Relaxed point defects in MoTi2Si6 (C222)

Each is one defect in a periodic cell, named by the atoms that it adds and removes. Nearby atoms may have rearranged, and its site needn't be the most stable one. Unless it was free, the lattice is the bulk crystal's, which may come from another functional.

One Ti vacancy (Mo8Si48Ti15), relaxed in r2SCAN:
71
Lattice="0 8.1261 6.4831 0 8.1261 -6.4831 -9.3671 0 -6.4831" pbc="T T T"
Si -8.184 8.885 -10.739
Si -5.953 8.787 -8.654
Si -8.256 4.723 -8.64
Ti -5.86 6.114 -8.641
Si -8.138 7.524 -8.614
Si -9.359 2.729 -6.483
Mo -7.022 4.054 -6.483
Si -9.359 5.393 -6.476
Si -4.679 5.4 -6.484
Si -7.033 6.773 -6.472
Si -2.346 6.789 -6.484
Mo -4.699 8.136 -6.498
Si -7.101 9.533 -6.548
Si -2.345 9.469 -6.497
Si -9.292 10.782 -6.548
Si -4.702 10.85 -6.486
Mo -7.012 12.203 -6.451
Si -9.36 13.542 -6.472
Ti -5.823 2.027 -4.344
Si -8.209 3.304 -4.256
Si -3.562 3.414 -4.329
Si -5.8 4.7 -4.319
Si -1.107 4.698 -4.325
Ti -8.182 6.058 -4.301
Ti -3.513 6.095 -4.319
Si -5.918 7.491 -4.325
Si -1.226 7.49 -4.319
Si -8.124 8.771 -4.332
Si -3.464 8.775 -4.329
Ti -5.867 10.157 -4.322
Ti -1.203 10.162 -4.344
Si -8.269 11.544 -4.332
Si -3.583 11.541 -4.329
Si -5.793 12.836 -4.314
Ti -8.21 14.257 -4.301
Si -5.929 15.612 -4.322
Ti -3.536 2.026 -2.164
Si -5.818 3.418 -2.159
Si -1.104 3.416 -2.158
Si -3.592 4.696 -2.157
Ti -5.85 6.097 -2.164
Ti -1.175 6.093 -2.164
Si -8.136 7.467 -2.157
Si -3.433 7.493 -2.157
Si -5.921 8.773 -2.158
Si -1.207 8.771 -2.159
Ti -8.196 10.158 -2.168
Ti -3.489 10.163 -2.164
Si -5.794 11.545 -2.161
Si -1.072 11.529 -2.17
Si -3.565 12.835 -2.162
Ti -1.165 14.201 -2.158
Si -3.461 15.607 -2.162
Si -8.254 4.665 -2.131
Mo -0.003 0.009 0
Mo -2.332 4.058 0.009
Si -4.685 5.414 0.004
Si -7.033 6.796 0.007
Si -2.34 6.775 0.004
Mo -4.693 8.131 0.009
Mo -0.013 8.112 0.032
Si -7.033 9.46 0.001
Si -2.323 9.465 -0.003
Si -4.68 10.846 -0.014
Mo -2.327 12.179 -0.014
Si -1.096 4.703 2.162
Ti -3.513 6.095 2.164
Si -1.233 7.479 2.17
Si -3.442 8.774 2.154
Ti -1.158 10.158 2.161
Si -1.231 8.771 4.322

One Mo vacancy (Mo7Si48Ti16), relaxed in r2SCAN:
71
Lattice="0 8.1261 6.4831 0 8.1261 -6.4831 -9.3671 0 -6.4831" pbc="T T T"
Si -8.241 8.74 -10.858
Ti -5.871 6.091 -8.657
Ti -8.188 10.149 -8.651
Si -8.261 4.713 -8.633
Si -8.131 7.497 -8.643
Si -5.922 8.77 -8.642
Mo -7.015 4.076 -6.475
Si -4.671 5.419 -6.486
Si -7.026 6.787 -6.486
Si -2.316 6.77 -6.495
Mo -4.662 8.126 -6.483
Si -7.026 9.465 -6.48
Si -2.316 9.482 -6.472
Si -4.671 10.833 -6.48
Mo -7.015 12.176 -6.492
Si -1.126 7.512 -4.375
Ti -5.887 2.03 -4.328
Si -8.267 3.402 -4.335
Si -3.584 3.405 -4.325
Si -5.783 4.722 -4.325
Si -1.1 4.724 -4.335
Ti -8.188 6.103 -4.315
Ti -3.48 6.096 -4.328
Si -5.922 7.482 -4.324
Si -8.131 8.755 -4.324
Si -3.449 8.766 -4.321
Ti -5.871 10.161 -4.309
Ti -1.188 10.175 -4.303
Si -8.261 11.54 -4.334
Si -3.576 11.539 -4.332
Si -5.791 12.839 -4.332
Ti -8.179 14.203 -4.303
Si -5.918 15.612 -4.321
Ti -3.48 2.03 -2.155
Si -5.783 3.405 -2.159
Si -3.584 4.722 -2.159
Ti -5.887 6.096 -2.155
Ti -1.179 6.103 -2.168
Si -3.445 7.482 -2.159
Si -5.918 8.766 -2.162
Si -1.236 8.755 -2.159
Ti -8.179 10.175 -2.18
Ti -3.497 10.161 -2.174
Si -5.791 11.539 -2.152
Si -3.576 12.839 -2.152
Ti -1.188 14.203 -2.18
Si -3.449 15.612 -2.162
Si -1.1 3.402 -2.148
Si -8.267 4.724 -2.148
Si -8.241 7.512 -2.108
Si -1.106 11.54 -2.15
Si 0 2.704 0
Mo -2.352 4.076 -0.008
Si -4.697 5.419 0.003
Si 0 5.4 0
Si -7.051 6.77 0.011
Si -2.341 6.787 0.003
Mo -4.705 8.126 0
Mo 0 8.126 0
Si -7.051 9.482 -0.011
Si -2.341 9.465 -0.003
Si -4.697 10.833 -0.003
Si 0 10.852 0
Mo -2.352 12.176 0.008
Si 0 13.549 0
Si -1.106 4.713 2.15
Ti -3.497 6.091 2.174
Si -1.236 7.497 2.159
Si -3.445 8.77 2.159
Ti -1.179 10.149 2.168
Si -1.126 8.74 4.375

One Si vacancy (Mo8Si47Ti16), relaxed in r2SCAN:
71
Lattice="0 8.1261 6.4831 0 8.1261 -6.4831 -9.3671 0 -6.4831" pbc="T T T"
Si -8.159 8.775 -10.831
Ti -8.193 10.157 -8.657
Si -8.276 4.673 -8.594
Ti -5.854 6.095 -8.646
Si -8.129 7.479 -8.64
Si -5.92 8.77 -8.64
Mo -6.961 4.091 -6.472
Si -4.687 5.396 -6.479
Si -7.023 6.778 -6.48
Si -2.34 6.783 -6.487
Mo -4.681 8.132 -6.484
Si -7.025 9.467 -6.479
Si -2.223 9.554 -6.525
Si -4.672 10.835 -6.479
Mo -7.03 12.181 -6.485
Si -8.213 3.425 -4.358
Si -3.425 8.787 -4.35
Ti -5.84 2.024 -4.314
Si -3.573 3.416 -4.328
Si -5.785 4.714 -4.308
Si -1.118 4.693 -4.298
Ti -8.195 6.108 -4.325
Ti -3.515 6.102 -4.322
Si -5.909 7.485 -4.32
Si -1.239 7.472 -4.326
Si -8.144 8.775 -4.313
Ti -5.859 10.161 -4.311
Ti -1.149 10.168 -4.347
Si -8.259 11.532 -4.325
Si -3.581 11.548 -4.324
Si -5.798 12.836 -4.325
Ti -8.202 14.207 -4.302
Si -5.922 15.601 -4.328
Ti -3.527 2.024 -2.169
Si -5.794 3.416 -2.155
Si -8.249 4.693 -2.185
Si -3.582 4.714 -2.175
Ti -5.852 6.102 -2.161
Ti -1.172 6.109 -2.158
Si -8.128 7.472 -2.157
Si -3.459 7.485 -2.163
Si -1.223 8.775 -2.17
Ti -3.508 10.161 -2.172
Si -5.786 11.548 -2.159
Si -1.108 11.532 -2.159
Si -3.569 12.836 -2.158
Ti -1.165 14.207 -2.181
Si -3.445 15.601 -2.155
Si -1.154 3.425 -2.125
Si -5.942 8.787 -2.133
Ti -8.218 10.168 -2.136
Mo -2.406 4.091 -0.011
Si 0 5.321 0
Si -4.68 5.396 -0.004
Si -7.027 6.783 0.004
Si -2.344 6.778 -0.003
Mo -4.686 8.132 0.001
Mo 0 8.12 0
Si -2.342 9.467 -0.004
Si -7.144 9.554 0.041
Si -4.695 10.835 -0.004
Si 0 10.833 0
Mo -2.337 12.181 0.001
Si 0 13.518 0
Mo 0 16.147 0
Si -1.091 4.673 2.111
Ti -3.513 6.095 2.163
Si -1.238 7.479 2.157
Si -3.447 8.77 2.156
Ti -1.174 10.157 2.173
Si -1.208 8.775 4.348
